Relaxed structures: amorphous Si93Al7 oxynitride with 91% N

A learned potential made each cell by melting and quenching, and DFT then relaxed it at 0 K.

A cell of the glass, with its volume free (Al3N53O5Si40), relaxed in r2SCAN+rVV10:
101
Lattice="10.4329 0 0 0 10.4329 0 0 0 10.4329" pbc="T T T"
Si 10.357 2.935 0.138
N 4.001 2.703 0.387
N 7.261 8.894 0.444
Si 6.614 10.328 0.418
O 8.831 3.378 0.521
Si 4.657 4.319 0.501
Si 7.474 2.58 0.773
N 6.318 3.817 0.85
Si 8.055 7.535 0.867
N 5.063 0.098 0.971
Si 3.631 9.389 1.237
N 1.978 5.928 1.329
Si 4.196 1.45 1.548
N 0.845 2.637 1.55
N 2.807 0.476 1.779
N 9.527 7.733 1.804
Si 1.126 4.42 1.877
N 4.762 5.369 1.857
N 7.554 6.253 2.059
Si 6.417 4.986 2.15
Si 1.367 1.198 2.34
N 7.588 1.793 2.324
O 3.972 8.14 2.253
N 10.394 0.228 2.41
Si 3.238 5.794 2.527
Si 9.177 6.3 2.693
Si 9.807 9.067 2.815
N 2.503 4.213 2.93
N 10.29 5.005 2.957
Si 8.949 0.969 3.185
N 4.635 2.078 3.201
N 8.318 9.798 3.326
Si 6.452 2.35 3.552
N 6.821 4.089 3.61
Si 3.125 3.001 3.858
N 5.358 9.593 3.857
N 1.994 1.656 4.015
Si 4.159 8.22 3.976
N 3.4 6.497 4.087
N 0.084 8.281 4.191
Al 3.971 0.372 4.348
N 2.875 9.34 4.312
Si 6.928 9.84 4.286
N 8.877 6.33 4.461
N 9.667 1.691 4.596
Si 10.25 5.096 4.701
N 6.918 1.148 4.762
Si 7.673 4.98 4.816
Si 1.494 8.859 5.059
Si 0.8 1.259 5.237
N 3.492 3.78 5.309
Si 9.239 7.85 5.291
Si 2.933 5.438 5.428
N 9.035 4.121 5.493
N 7.62 8.659 5.599
N 1.126 5.461 5.724
N 4.921 7.904 5.653
N 6.724 5.698 5.95
N 0.676 10.132 5.85
N 4.063 1.123 6.113
Si 9.394 2.571 6.079
Si 6.385 7.31 6.173
N 2.038 7.833 6.33
Si 6.788 1.559 6.412
Si 4.347 2.811 6.416
N 6.027 3.047 6.37
N 0.543 2.18 6.718
Si 3.672 7.696 6.775
N 9.974 7.788 6.86
N 3.61 5.955 7.015
Si 0.963 6.709 7.033
N 6.301 0.109 7.315
N 8.204 2.124 7.268
Al 7.009 4.316 7.292
Si 0.011 9.478 7.333
Si 4.578 0.064 7.356
Si 7.468 9.242 7.385
N 6.841 7.718 7.823
N 3.861 9.032 7.811
N 4.015 3.335 7.991
N 8.884 10.025 7.968
O 8.467 5.152 8.053
Si 0.855 1.492 8.288
Si 4.326 5.034 8.274
N 1.214 10.208 8.383
N 5.999 5.202 8.603
Si 8.529 1.167 8.729
N 1.026 6.317 8.682
Si 7.304 6.318 8.733
O 3.854 0.748 8.799
Si 2.728 9.61 8.986
O 1.909 2.298 9.197
Si 3.508 2.346 9.236
N 9.977 1.807 9.322
Al 9.783 5.631 9.286
N 3.569 5.17 9.784
N 8.411 6.637 9.94
N 7.333 1.255 10.027
Si 1.914 5.633 10.063
N 0.493 4.542 10.362
N 2.818 8.807 10.374

A cell of the glass, with its volume free (Al3N53O5Si40), relaxed in r2SCAN+rVV10:
101
Lattice="10.3132 0 0 0 10.3132 0 0 0 10.3132" pbc="T T T"
N 8.507 0.119 0.063
Si 0.856 2.305 0.079
N 8.362 7.286 0.124
Si 10.304 9.841 0.086
N 4.889 2.841 0.257
Si 4.986 4.523 0.584
N 0.554 5.558 0.642
N 3.446 5.376 0.732
Si 8.23 2.981 0.97
Si 5.638 8.897 0.965
N 9.743 2.319 1.16
O 8.068 4.561 1.322
N 4.93 0.075 1.37
Si 5.334 1.728 1.486
N 1.771 2.235 1.548
Si 8.008 0.191 1.735
Si 8.034 7.472 1.826
N 0.321 9.965 1.772
N 7.095 1.803 1.945
N 4.818 7.747 1.941
N 7.212 8.991 1.911
Si 3.489 6.648 1.975
Si 0.374 1.293 2.33
N 5.563 4.3 2.263
Si 0.583 5.999 2.315
N 1.929 7.083 2.41
N 9.513 7.041 2.64
Si 7.147 4.811 2.656
N 7.016 6.489 2.823
Al 1.442 8.855 2.859
N 4.537 1.898 2.982
Si 1.619 3.23 2.975
O 2.799 9.91 3.029
Si 4.292 0.155 3.084
O 8.805 0.798 3.185
N 0.429 4.532 3.25
Si 4.572 3.467 3.46
N 2.963 4.082 3.487
Si 5.614 7.262 3.505
O 4.185 6.252 3.555
Si 7.703 2.024 3.729
N 8.005 3.745 3.739
N 0.979 1.849 3.861
N 5.419 9.992 4.218
Si 9.476 7.261 4.386
Si 9.52 4.284 4.483
N 0.616 8.247 4.521
Si 3.467 5.198 4.676
N 4.857 4.171 5.069
N 5.887 7.43 5.142
O 3.206 8.467 5.137
N 7.183 1.731 5.344
N 9.333 5.796 5.267
N 8.59 8.343 5.391
Si 0.623 1.763 5.54
Si 1.904 7.66 5.515
Si 5.85 0.557 5.557
N 9.71 2.999 5.658
N 2.488 6.03 5.771
N 4.521 1.544 6.127
Si 7.065 8.12 6.121
N 10.308 0.331 6.204
Al 4.534 8.336 6.226
Si 10.015 8.99 6.19
Si 4.701 3.247 6.511
Si 8.24 2.648 6.564
N 1.887 1.898 6.709
N 6.245 9.509 6.775
N 1.084 8.156 6.917
Al 8.726 5.754 7.028
Si 3.303 0.822 7.144
N 7.928 4.191 7.343
N 3.385 4.104 7.363
Si 3.204 5.796 7.386
N 4.57 6.783 7.493
N 3.826 9.578 7.581
N 7.298 7.111 7.652
N 8.522 1.498 7.808
Si 9.872 0.488 7.891
N 5.709 3.078 7.883
N 9.187 9.203 7.927
Si 2.36 2.921 8.035
Si 5.376 9.631 8.348
N 9.746 6.561 8.44
Si 0.998 7.468 8.413
N 3.376 1.682 8.641
Si 6.875 3.996 8.675
N 2.112 6.19 8.665
Si 5.77 6.787 8.678
Si 8.477 7.874 8.707
N 5.992 0.716 9.128
Si 4.936 2.075 9.054
Si 7.654 1.198 9.242
N 0.561 0.822 9.35
N 1.47 3.571 9.365
N 6 5.282 9.597
N 5.704 8.359 9.557
N 7.563 2.847 9.779
N 0.574 8.24 9.935
Si 1.968 5.132 10.028
Si 9.941 6.728 10.188

A cell of the glass, with its volume free (Al3N51O6Si39), relaxed in r2SCAN+rVV10:
99
Lattice="10.3491 0 0 0 10.3491 0 0 0 10.3491" pbc="T T T"
N 10.283 2.779 0.147
N 5.578 9.264 0.182
Si 3.445 4.149 0.336
Si 2.038 6.09 0.308
Si 7.21 9.864 0.458
N 3.66 5.721 0.854
Si 2.496 1.693 1.05
N 3.968 0.872 1.13
N 7.348 3.585 1.056
N 6.676 0.921 1.177
N 8.27 5.891 1.226
Si 8.697 7.512 1.312
N 7.395 8.559 1.564
N 2.626 3.321 1.654
N 1.032 5.977 1.703
Si 5.685 8.576 1.804
N 1.145 1.052 1.914
Si 10.304 2.343 1.87
Si 7.405 2.169 1.989
Si 5.29 0.958 2.218
Si 7.412 4.871 2.193
Si 4.326 5.916 2.384
N 4.584 7.543 2.389
N 1.729 8.548 2.407
Si 1.61 4.523 2.465
N 8.899 1.739 2.571
N 5.76 5.067 2.763
Si 0.722 7.283 2.848
N 9.432 7.804 2.828
Si 1.264 10.064 3.037
N 6.025 2.249 3.134
N 0.272 3.682 3.092
N 5.225 9.814 3.119
N 2.943 5.256 3.429
Al 3.442 8.693 3.372
N 7.864 4.161 3.769
Si 6.13 3.803 3.878
O 10.13 10.002 3.973
Si 8.829 8.846 4.129
N 2.54 10.157 4.106
Al 8.966 1.044 4.269
Si 9.485 3.78 4.509
N 0.853 6.808 4.548
N 7.632 10.106 4.46
Al 3.18 3.865 4.627
Si 5.88 10.015 4.746
O 2.466 2.368 4.751
N 3.607 7.5 4.803
Si 2.465 6.298 4.864
N 5.039 3.791 5.191
Si 2.869 0.896 5.281
N 9.754 2.261 5.38
N 4.64 0.857 5.459
N 8.727 7.952 5.625
N 9.624 4.959 5.773
Si 9.954 6.68 5.788
N 5.823 8.716 5.915
N 2.714 5.053 5.985
Si 5.152 2.318 6.148
Si 4.352 7.777 6.257
O 6.667 1.986 6.607
Si 4.218 4.759 6.645
N 1.8 0.789 6.723
Si 7.371 8.589 6.722
Si 0.386 1.967 6.813
N 5.002 6.208 6.993
N 3.044 8.401 7.257
N 4.248 3.17 7.373
Si 10.184 4.827 7.433
N 0.122 6.55 7.451
N 0.861 3.436 7.624
N 7.728 10.063 7.642
Si 2.002 9.794 7.802
O 7.114 7.49 7.923
Si 6.762 1.176 8.048
N 9.73 1.484 8.164
N 0.324 9.25 8.254
Si 5.886 6.529 8.44
Si 9.262 10.233 8.507
N 5.121 0.966 8.704
N 9.216 4.532 8.846
Si 0.265 7.603 8.822
Si 4.103 2.359 8.858
Si 3.24 8.03 8.937
N 7.392 2.427 9.1
Si 9.081 2.777 9.202
O 4.641 7.271 9.231
Si 1.272 3.225 9.324
N 2.976 9.697 9.334
N 6.729 5.36 9.365
N 2.528 2.056 9.607
N 1.806 7.336 9.581
N 2.078 4.64 9.724
Si 8.424 5.74 9.823
Si 6.487 3.704 9.931
N 9.301 7.285 9.933
N 4.811 3.415 10.013
O 8.635 10.106 10.046
Si 4.397 10.344 9.982

A cell of the glass, with its volume free (Al3N53O5Si40), relaxed in r2SCAN+rVV10:
101
Lattice="10.3149 0 0 0 10.3149 0 0 0 10.3149" pbc="T T T"
N 7 10.198 0.001
Si 6.011 1.279 0.208
Si 6.876 6.847 0.22
N 6.888 2.768 0.269
Si 2.201 9.563 0.278
N 1.656 0.9 0.411
Si 4.011 7.872 0.414
Si 8.579 2.579 0.523
N 9.33 8.675 0.537
N 9.289 4.031 1.044
N 4.386 4.248 1.001
O 0.44 6.522 0.954
Si 8.29 9.914 1.133
N 5.565 7.501 1.176
Si 2.66 4.188 1.386
N 8.075 6.442 1.392
N 2.576 8.225 1.396
Si 5.751 3.329 1.492
N 8.752 1.194 1.58
N 5.189 1.684 1.658
Si 9.247 7.612 1.911
Si 1.72 1.32 2.041
Si 8.3 4.893 2.106
Si 1.579 6.988 2.062
N 2.607 5.658 2.307
N 2.029 2.965 2.443
N 6.707 4.278 2.51
Si 6.149 8.081 2.69
N 7.92 8.742 2.669
N 2.935 0.429 2.876
Si 4.593 0.701 2.868
N 0.504 0.615 3.091
N 0.211 7.498 3.095
N 5.382 9.518 3.07
Si 9.272 1.355 3.257
O 9.618 2.907 3.566
N 8.583 5.245 3.838
Al 3.78 5.601 3.766
Si 6.822 5.095 4.027
N 5.806 6.632 4.009
Si 1.777 0.207 4.154
Si 2.244 3.133 4.217
N 8.122 0.815 4.301
N 3.853 3.804 4.331
Si 8.068 9.501 4.381
N 5.118 1.266 4.457
Si 9.712 4.122 4.608
Si 0.246 7.922 4.768
Si 5.443 9.925 4.788
N 1.109 4.284 4.875
N 1.646 8.984 4.856
N 2.83 6.514 4.998
Si 5.038 2.864 5.134
N 2.052 1.627 5.165
N 6.387 4.042 5.311
N 6.75 8.917 5.326
N 9.339 8.93 5.308
N 4.369 8.769 5.398
Si 5.612 7.605 5.603
Si 2.879 8.105 5.555
Si 1.65 5.595 5.862
N 0.212 6.571 5.934
O 9.067 3.699 6.077
Si 7.576 4.166 6.565
O 4.649 2.433 6.654
Si 1.876 1.335 6.856
Si 9.432 9.653 6.893
N 0.614 0.124 7.129
N 7.854 5.832 7.061
N 5.212 6.704 7.072
N 2.579 7.95 7.238
Si 9.467 6.608 7.345
N 2.443 5.315 7.383
N 2.983 0.241 7.644
N 8.106 0.191 7.722
N 7.061 2.984 7.732
Si 3.508 6.654 7.833
N 9.452 8.264 7.835
N 1.698 2.633 7.915
Si 1.785 9.322 7.851
O 5.596 9.522 7.923
Si 5.319 2.767 8.082
Si 6.599 6.449 8.096
Si 8.228 1.822 8.193
Si 2.551 3.983 8.438
N 4.298 4.014 8.638
Si 4.332 10.308 8.599
Si 7.026 9.456 8.717
N 10.017 6.207 8.925
N 5.108 1.426 9.096
N 7.132 7.784 9.078
N 9.385 2.219 9.323
Si 10.113 7.931 9.416
N 1.246 8.839 9.384
Al 0.96 2.158 9.54
N 6.352 5.516 9.573
N 3.809 6.565 9.563
Si 4.729 5.099 9.863
N 3.859 9.442 10.004
N 1.748 4.015 10.124
Al 0.122 5.071 10.277

A cell of the glass, with its volume free (Al3N53O5Si40), relaxed in r2SCAN+rVV10:
101
Lattice="10.3219 0 0 0 10.3219 0 0 0 10.3219" pbc="T T T"
N 8.934 7.2 0.006
N 5.837 2.129 0.324
O 7.045 4.551 0.424
N 0.625 3.323 0.74
N 6.782 8.887 0.695
Si 1.324 1.752 0.793
Si 7.293 2.981 0.794
N 1.613 8.716 1.061
N 2.968 1.962 1.242
N 5.313 6.161 1.159
Si 0.064 9.544 1.348
Si 4.601 1.472 1.421
Si 3.623 6.053 1.49
N 4.856 10.097 1.492
Si 9.252 6.864 1.641
N 0.549 0.73 1.998
Si 1.101 4.33 2.032
N 2.839 4.674 2.104
N 0.076 5.668 2.324
N 9.587 8.396 2.34
Si 6.247 9.383 2.324
N 7.489 2.906 2.481
N 7.974 6.062 2.557
Si 6.279 6.158 2.58
N 3.477 7.411 2.583
Si 2.232 8.475 2.568
Si 3.063 3.053 2.694
N 4.691 2.386 2.894
N 1.318 3.038 3.196
Si 6.067 3.233 3.401
N 6.045 7.712 3.428
N 6.791 0.08 3.542
Si 0.691 1.468 3.588
N 5.587 4.905 3.577
Si 9.221 5.411 3.574
Si 8.34 2.653 3.988
Si 4.379 7.748 4.048
N 1.535 8.923 4.008
Al 10.101 8.287 4.14
N 9.334 1.313 4.303
O 9.23 3.977 4.267
N 2.154 1.052 4.553
N 4.18 9.326 4.608
O 3.295 3.687 4.651
Si 8.059 0.074 4.778
N 9.349 6.554 4.806
N 6.868 2.776 4.89
Si 4.435 4.902 4.855
Al 7.534 7.587 4.906
Al 5.473 0.328 4.957
N 3.73 6.451 5.048
N 8.749 8.938 5.076
Si 2.622 9.805 5.103
Si 2.97 2.24 5.541
N 4.569 1.718 5.879
N 6.908 0.186 6.101
N 1.224 7.598 6.227
Si 5.861 2.846 6.311
N 5.194 4.456 6.313
N 1.147 5.195 6.295
Si 2.497 6.372 6.316
Si 10.234 6.42 6.258
N 6.554 6.984 6.334
N 1.824 2.412 6.792
N 2.802 9.657 6.964
Si 5.363 5.957 7.183
Si 0.952 3.824 7.26
Si 1.365 8.775 7.447
O 0.195 9.868 7.524
N 3.595 6.165 7.627
N 9.209 6.569 7.615
Si 7.192 10.175 7.727
Si 7.527 7.109 7.762
N 6.524 2.75 7.923
N 9.737 3.47 7.982
N 8.505 0.914 8.162
Si 3.961 10.209 8.214
Si 8.236 2.552 8.353
N 7.787 8.676 8.39
Si 2.267 2.226 8.474
N 6.34 6.153 8.631
N 5.667 10.126 8.606
N 3.829 1.617 8.677
N 2.03 3.951 8.681
Si 9.999 0.369 8.841
N 1.149 7.806 8.869
Si 3.181 5.168 9.033
Si 5.184 2.655 9.125
Si 10.061 6.776 9.107
N 1.099 1.268 9.412
N 4.61 4.291 9.463
N 3.701 9.024 9.516
Si 9.991 3.769 9.733
O 0.079 5.349 9.749
N 8.572 2.814 10.028
Si 2.411 7.992 10.009
Si 8.189 8.723 10.047
Si 5.854 5.357 10.054
Si 5.291 9.442 10.204
N 9.494 9.832 10.247
N 2.894 6.366 10.304
